Relaxed structures: Pm-3m ScF3(110) on Fd-3m MgAl2O4(110)

2 cells of ScF3(110) on 1 of MgAl2O4(110), with [1-10] along [1-10]; the film is strained by +0.0% and +0.0% in the plane and +0.1% along its normal. The learned potential PET-MAD placed the film on the substrate, for up to three pairs of terminations. DFT then relaxed up to 6 Å on each side of the interface, with the rest of the substrate held and the rest of the film rigid, and the same atoms of each slab alone.

The interface (28 Al, 42 F, 14 Mg, 56 O and 14 Sc atoms), relaxed in r2SCAN+rVV10:
154
Lattice="5.7005 0 0 0 8.0617 0 0 0 53.76" pbc="T T F"
O 3.697 4.549 6.79
O 2.929 1.198 6.995
Al 3.006 3.001 7.123
Mg 5.477 4.125 8.041
Mg 2.95 5.984 7.988
O 1.476 2.97 8.052
O 1.402 7.169 8.198
Al 1.571 0.89 8.269
O 4.378 7.204 8.305
Al 4.166 0.88 8.411
O 4.21 2.736 8.454
O 0.067 0.906 9.329
Al 0.059 6.991 9.481
O 2.78 1.151 9.611
O 2.862 4.902 9.737
O 0.004 5.119 9.71
Al 2.868 3.035 9.756
Mg 0.008 1.99 10.993
Al 1.419 5.048 11.017
Al 4.286 5.063 11.031
O 1.259 6.923 11.022
O 4.456 6.942 11.042
O 1.563 3.14 11.051
O 4.139 3.13 11.103
Mg 2.849 7.974 11.097
O 2.85 4.93 12.305
O 0 5.147 12.305
Al 2.85 3.023 12.458
Al 0 7.054 12.458
O 0 0.899 12.611
O 2.85 1.116 12.611
Al 1.425 1.008 13.883
Al 4.275 1.008 13.883
O 1.578 2.915 13.883
O 4.122 2.915 13.883
Mg 0 4.031 13.883
Mg 2.85 6.046 13.883
O 1.272 7.162 13.883
O 4.429 7.162 13.883
O 0 0.899 15.155
O 2.85 1.116 15.155
Al 2.85 3.023 15.308
Al 0 7.054 15.308
O 2.85 4.93 15.461
O 0 5.147 15.461
Mg 2.85 0 16.733
Mg 0 2.015 16.733
O 1.578 3.131 16.733
O 4.122 3.131 16.733
Al 1.425 5.039 16.733
Al 4.275 5.039 16.733
O 1.272 6.946 16.733
O 4.429 6.946 16.733
O 2.85 4.93 18.005
O 0 5.147 18.005
Al 2.85 3.023 18.159
Al 0 7.054 18.159
O 0 0.899 18.312
O 2.85 1.116 18.312
Al 1.425 1.008 19.584
Al 4.275 1.008 19.584
O 1.578 2.915 19.584
O 4.122 2.915 19.584
Mg 0 4.031 19.584
Mg 2.85 6.046 19.584
O 1.272 7.162 19.584
O 4.429 7.162 19.584
O 0 0.899 20.855
O 2.85 1.116 20.855
Al 2.85 3.023 21.009
Al 0 7.054 21.009
O 2.85 4.93 21.162
O 0 5.147 21.162
Mg 0.004 2.014 22.425
O 1.573 3.14 22.428
O 4.129 3.139 22.416
Al 1.423 5.06 22.434
Al 4.278 5.06 22.437
O 1.26 6.94 22.43
O 4.442 6.942 22.427
Mg 2.848 8.024 22.432
O 2.844 4.915 23.727
O 0.003 5.133 23.734
Al 2.857 3.037 23.785
O 2.845 1.168 23.965
Al 0.004 7.027 23.962
O 0.025 0.958 24.056
Al 1.475 0.932 25.23
Al 4.259 0.949 25.151
O 4.165 2.884 25.216
O 1.339 7.231 25.21
O 4.336 7.231 25.174
O 1.564 2.859 25.311
Mg 0.026 4.038 25.312
Mg 2.833 6.076 25.338
Al 2.91 3.058 26.482
O 2.899 1.164 26.619
F 5.554 1.115 26.674
O 2.933 4.783 26.823
F 0.012 4.658 27.098
Sc 4.144 0.844 28.227
F 3.818 2.902 28.18
Sc 4.177 5.021 28.314
F 4.401 6.982 28.376
F 2.722 0.796 29.64
F 5.603 1.134 29.608
F 2.726 5.055 29.727
F 5.521 4.659 29.803
F 1.168 6.959 31.041
Sc 1.289 0.91 31.084
F 1.44 2.904 31.132
Sc 1.292 4.925 31.105
F 2.718 0.903 32.518
F 5.568 0.903 32.518
F 2.718 4.934 32.518
F 5.568 4.934 32.518
Sc 4.143 0.903 33.944
F 4.143 2.919 33.944
Sc 4.143 4.934 33.944
F 4.143 6.95 33.944
F 2.718 0.903 35.371
F 5.568 0.903 35.371
F 2.718 4.934 35.371
F 5.568 4.934 35.371
Sc 1.293 0.903 36.797
F 1.293 2.919 36.797
Sc 1.293 4.934 36.797
F 1.293 6.95 36.797
F 2.718 0.903 38.223
F 5.568 0.903 38.223
F 2.718 4.934 38.223
F 5.568 4.934 38.223
Sc 4.143 0.903 39.65
F 4.143 2.919 39.65
Sc 4.143 4.934 39.65
F 4.143 6.95 39.65
F 2.718 0.903 41.076
F 5.568 0.903 41.076
F 2.718 4.934 41.076
F 5.568 4.934 41.076
Sc 1.294 0.903 42.492
F 1.29 2.918 42.466
Sc 1.294 4.934 42.492
F 1.29 6.949 42.466
F 5.516 0.907 43.869
F 5.516 4.938 43.869
F 2.517 0.907 44.06
F 2.517 4.938 44.06
Sc 4.154 0.91 45.28
F 3.903 2.924 45.253
Sc 4.154 4.941 45.28
F 3.903 6.955 45.253
F 4.858 0.914 46.968
F 4.858 4.945 46.968

The strained slab of Pm-3m ScF3(110) alone (42 F and 14 Sc atoms), relaxed in r2SCAN+rVV10:
56
Lattice="5.7005 0 0 0 8.0617 0 0 0 33.6" pbc="T T F"
F 4.103 0.954 6.571
F 4.171 4.889 6.57
Sc 4.146 0.906 8.386
Sc 4.153 4.929 8.386
F 4.003 6.948 8.531
F 4.303 2.917 8.616
F 5.687 0.764 9.654
F 2.614 1.004 9.66
F 2.614 4.828 9.657
F 5.686 5.07 9.658
Sc 1.296 0.897 11.158
F 1.217 2.914 11.186
Sc 1.298 4.931 11.158
F 1.377 6.945 11.212
F 2.722 0.898 12.572
F 5.572 0.898 12.572
F 2.722 4.929 12.572
F 5.572 4.929 12.572
Sc 4.147 0.898 13.999
F 4.147 2.913 13.999
Sc 4.147 4.929 13.999
F 4.147 6.944 13.999
F 2.722 0.898 15.425
F 5.572 0.898 15.425
F 2.722 4.929 15.425
F 5.572 4.929 15.425
Sc 1.297 0.898 16.852
F 1.297 2.913 16.852
Sc 1.297 4.929 16.852
F 1.297 6.944 16.852
F 2.722 0.898 18.278
F 5.572 0.898 18.278
F 2.722 4.929 18.278
F 5.572 4.929 18.278
Sc 4.147 0.898 19.704
F 4.147 2.913 19.704
Sc 4.147 4.929 19.704
F 4.147 6.944 19.704
F 2.722 0.898 21.131
F 5.572 0.898 21.131
F 2.722 4.929 21.131
F 5.572 4.929 21.131
Sc 1.299 0.898 22.547
F 1.295 2.913 22.52
Sc 1.299 4.929 22.547
F 1.295 6.943 22.52
F 5.521 0.902 23.924
F 5.521 4.933 23.924
F 2.521 0.902 24.114
F 2.521 4.933 24.114
Sc 4.158 0.905 25.334
F 3.908 2.919 25.308
Sc 4.158 4.936 25.334
F 3.908 6.95 25.308
F 4.862 0.908 27.023
F 4.862 4.939 27.023
